Relaxed structures: Pnma SrCO3(001) on P63/mmc MgMoN2(0001)

1 cell of SrCO3(001) on 4 of MgMoN2(0001), with [010] along [1-100]; the film is strained by −1.4% and −1.7% in the plane and +1.8% along its normal. The learned potential PET-MAD placed the film on the substrate, for up to three pairs of terminations. DFT then relaxed up to 6 Å on each side of the interface, with the rest of the substrate held and the rest of the film rigid, and the same atoms of each slab alone.

The interface (10 C, 20 Mg, 20 Mo, 40 N, 30 O and 10 Sr atoms), relaxed in r2SCAN+rVV10:
130
Lattice="0 5.0339 0 -5.8126 0 0 0 0 60.48" pbc="T T F"
Mg -5.808 0.036 6.791
Mg -2.902 0.036 6.791
N -5.811 1.663 8.031
N -2.904 1.663 8.031
N -4.357 4.212 7.964
N -1.451 4.212 7.964
Mo -2.906 3.339 9.206
Mo 0 3.339 9.206
Mo -4.359 0.851 9.273
Mo -1.452 0.851 9.273
N -4.358 4.181 10.512
N -1.452 4.181 10.512
N -5.812 1.691 10.553
N -2.906 1.691 10.553
Mg -5.811 5.031 11.846
Mg -2.905 5.031 11.846
Mg -4.359 2.523 11.85
Mg -1.452 2.523 11.85
N -4.359 0.839 13.19
N -1.453 0.839 13.19
N -2.906 3.356 13.19
N 0 3.356 13.19
Mo -2.906 1.678 14.483
Mo 0 1.678 14.483
Mo -4.359 4.195 14.483
Mo -1.453 4.195 14.483
N -4.359 0.839 15.775
N -1.453 0.839 15.775
N -2.906 3.356 15.775
N 0 3.356 15.775
Mg -2.906 0 17.109
Mg 0 0 17.109
Mg -4.359 2.517 17.109
Mg -1.453 2.517 17.109
N -2.906 1.678 18.442
N 0 1.678 18.442
N -4.359 4.195 18.442
N -1.453 4.195 18.442
Mo -4.359 0.839 19.735
Mo -1.453 0.839 19.735
Mo -2.906 3.356 19.735
Mo 0 3.356 19.735
N -2.906 1.678 21.027
N 0 1.678 21.027
N -4.359 4.195 21.027
N -1.453 4.195 21.027
Mg -2.906 0 22.361
Mg 0 0 22.361
Mg -4.359 2.517 22.361
Mg -1.453 2.517 22.361
N -4.359 0.839 23.695
N -1.453 0.839 23.695
N -2.906 3.356 23.695
N 0 3.356 23.695
Mo -2.906 1.678 24.987
Mo 0 1.678 24.987
Mo -4.359 4.195 24.987
Mo -1.453 4.195 24.987
N -4.359 0.839 26.279
N -1.453 0.839 26.279
N -2.906 3.356 26.279
N 0 3.356 26.279
Mg -5.81 0.007 27.611
Mg -2.904 0.006 27.61
Mg -4.358 2.516 27.617
Mg -1.45 2.516 27.617
N -4.357 4.209 28.944
N -1.447 4.211 28.945
N -5.808 1.673 28.959
N -2.902 1.675 28.956
Mo -5.807 3.371 30.226
Mo -2.901 3.378 30.22
Mo -4.354 0.831 30.26
Mo -1.448 0.834 30.259
N -5.806 1.701 31.541
N -2.903 1.681 31.506
N -4.36 4.194 31.516
N -1.438 4.218 31.516
Mg -1.561 2.59 32.624
Mg -4.268 2.545 32.657
Sr -5.728 0.058 33.38
O -0.127 2.611 34.045
O -2.991 3.139 34.301
O -3.639 1.045 34.682
C -3.336 2.199 35.138
C -0.397 2.576 35.333
O -0.637 1.45 35.861
O -0.374 3.665 35.981
O -3.359 2.44 36.403
Sr -2.474 4.88 36.643
Sr -5.367 2.382 38.093
O -4.489 4.877 38.15
O -1.378 0.945 38.943
O -1.728 3.789 38.918
C -4.452 4.881 39.434
C -1.549 4.88 39.583
O -4.286 0.945 40.074
O -4.63 3.787 40.099
O -1.597 4.873 40.873
Sr -2.486 2.379 40.951
Sr -5.34 4.877 42.343
O -0.416 2.386 42.419
O -3.545 1.279 43.222
O -3.188 3.47 43.194
C -0.466 2.377 43.711
C -3.374 2.378 43.858
O -0.634 1.279 44.351
O -0.286 3.467 44.378
O -3.323 2.384 45.151
Sr -2.433 4.879 45.229
Sr -5.392 2.383 46.621
O -4.505 4.873 46.697
O -1.378 0.945 47.499
O -1.728 3.789 47.473
C -4.452 4.881 47.99
C -1.549 4.88 48.138
O -4.286 0.945 48.63
O -4.63 3.787 48.654
O -1.609 4.875 49.423
Sr -2.476 2.389 49.501
Sr -5.339 4.903 50.883
O -0.402 2.373 50.986
O -3.387 1.275 51.77
O -3.385 3.49 51.764
C -0.458 2.382 52.285
C -3.346 2.384 52.433
O -0.466 1.265 52.91
O -0.468 3.509 52.893
Sr -2.356 4.902 53.515
O -3.185 2.386 53.697

The strained slab of Pnma SrCO3(001) alone (10 C, 30 O and 10 Sr atoms), relaxed in r2SCAN+rVV10:
50
Lattice="0 5.0339 0 -5.8126 0 0 0 0 33.6" pbc="T T F"
O -0.273 2.436 6.896
Sr -5.25 4.948 7.06
O -3.36 1.311 7.685
O -3.36 3.557 7.699
C -0.422 2.432 8.162
C -3.346 2.429 8.307
O -0.457 1.321 8.824
O -0.457 3.541 8.831
O -3.287 2.422 9.608
Sr -2.414 4.951 9.7
Sr -5.365 2.431 11.08
O -4.494 4.921 11.162
O -1.711 3.833 11.932
O -1.361 0.989 11.957
C -4.436 4.925 12.448
C -1.533 4.924 12.597
O -4.269 0.989 13.088
O -4.613 3.831 13.112
O -1.581 4.917 13.887
Sr -2.469 2.423 13.965
O -0.399 2.43 15.432
Sr -5.324 4.921 15.357
O -3.528 1.323 16.235
O -3.171 3.514 16.207
C -0.45 2.421 16.724
C -3.358 2.422 16.872
O -0.618 1.323 17.365
O -0.27 3.511 17.392
O -3.306 2.428 18.165
Sr -2.417 4.922 18.243
Sr -5.375 2.426 19.635
O -4.488 4.917 19.711
O -1.361 0.989 20.512
O -1.711 3.833 20.487
C -4.436 4.925 21.003
C -1.533 4.924 21.152
O -4.269 0.989 21.644
O -4.613 3.831 21.668
O -1.592 4.919 22.437
Sr -2.46 2.432 22.515
Sr -5.323 4.947 23.897
O -0.386 2.417 23.999
O -3.37 1.319 24.784
O -3.368 3.533 24.778
C -0.441 2.425 25.299
C -3.33 2.427 25.447
O -0.449 1.309 25.924
O -0.451 3.553 25.907
Sr -2.339 4.946 26.529
O -3.168 2.43 26.711
